Relaxed crystal structures

BaCa2Zn2 (Cmmm), relaxed in r2SCAN:
{"group": "Cmmm", "cell": {"a": 4.487, "b": 16.799, "c": 4.446}, "sites": [["Ba", "2a", 0, 0, 0], ["Ca", "4j", 0, 0.339, 0.5], ["Zn", "4i", 0, 0.2103, 0]]}

BaRu2Ge2 (I4/mmm), relaxed in r2SCAN:
{"group": "I4/mmm", "cell": {"a": 4.374, "c": 11.131}, "sites": [["Ba", "2a", 0, 0, 0], ["Ru", "4d", 0, 0.5, 0.25], ["Ge", "4e", 0, 0, 0.3435]]}

Li2BaBi2 (I4/mmm), relaxed in r2SCAN:
{"group": "I4/mmm", "cell": {"a": 4.902, "c": 12.158}, "sites": [["Ba", "2a", 0, 0, 0], ["Li", "4d", 0, 0.5, 0.25], ["Bi", "4e", 0, 0, 0.374]]}

Li2BaBi2 (I4/mmm), relaxed in HSEsol:
{"group": "I4/mmm", "cell": {"a": 4.838, "c": 11.975}, "sites": [["Ba", "2a", 0, 0, 0], ["Li", "4d", 0, 0.5, 0.25], ["Bi", "4e", 0, 0, 0.3744]]}

BaIr2Ga2 (Fddd), relaxed in r2SCAN:
{"group": "Fddd", "origin": 2, "cell": {"a": 6.054, "b": 10.616, "c": 13.436}, "sites": [["Ba", "8a", 0.125, 0.125, 0.125], ["Ir", "16g", 0.125, 0.125, 0.5048], ["Ga", "16f", 0.125, 0.4474, 0.125]]}

BaPt2Sb2 (C2/m), relaxed in r2SCAN:
{"group": "C2/m", "cell": {"a": 6.792, "b": 6.809, "c": 10.544, "beta": 91.49}, "sites": [["Ba", "4i", 0.2452, 0, 0.2459], ["Pt", "4g", 0, 0.2126, 0], ["Pt", "4i", 0.2532, 0, 0.6198], ["Sb", "4h", 0, 0.2502, 0.5], ["Sb", "4i", 0.2769, 0, 0.8805]]}

BaPt2Sn2 (C2/m), relaxed in r2SCAN:
{"group": "C2/m", "cell": {"a": 6.762, "b": 6.817, "c": 10.546, "beta": 91.96}, "sites": [["Ba", "4i", 0.2402, 0, 0.2461], ["Pt", "4g", 0, 0.2083, 0], ["Pt", "4i", 0.2593, 0, 0.6256], ["Sn", "4h", 0, 0.2479, 0.5], ["Sn", "4i", 0.284, 0, 0.8854]]}
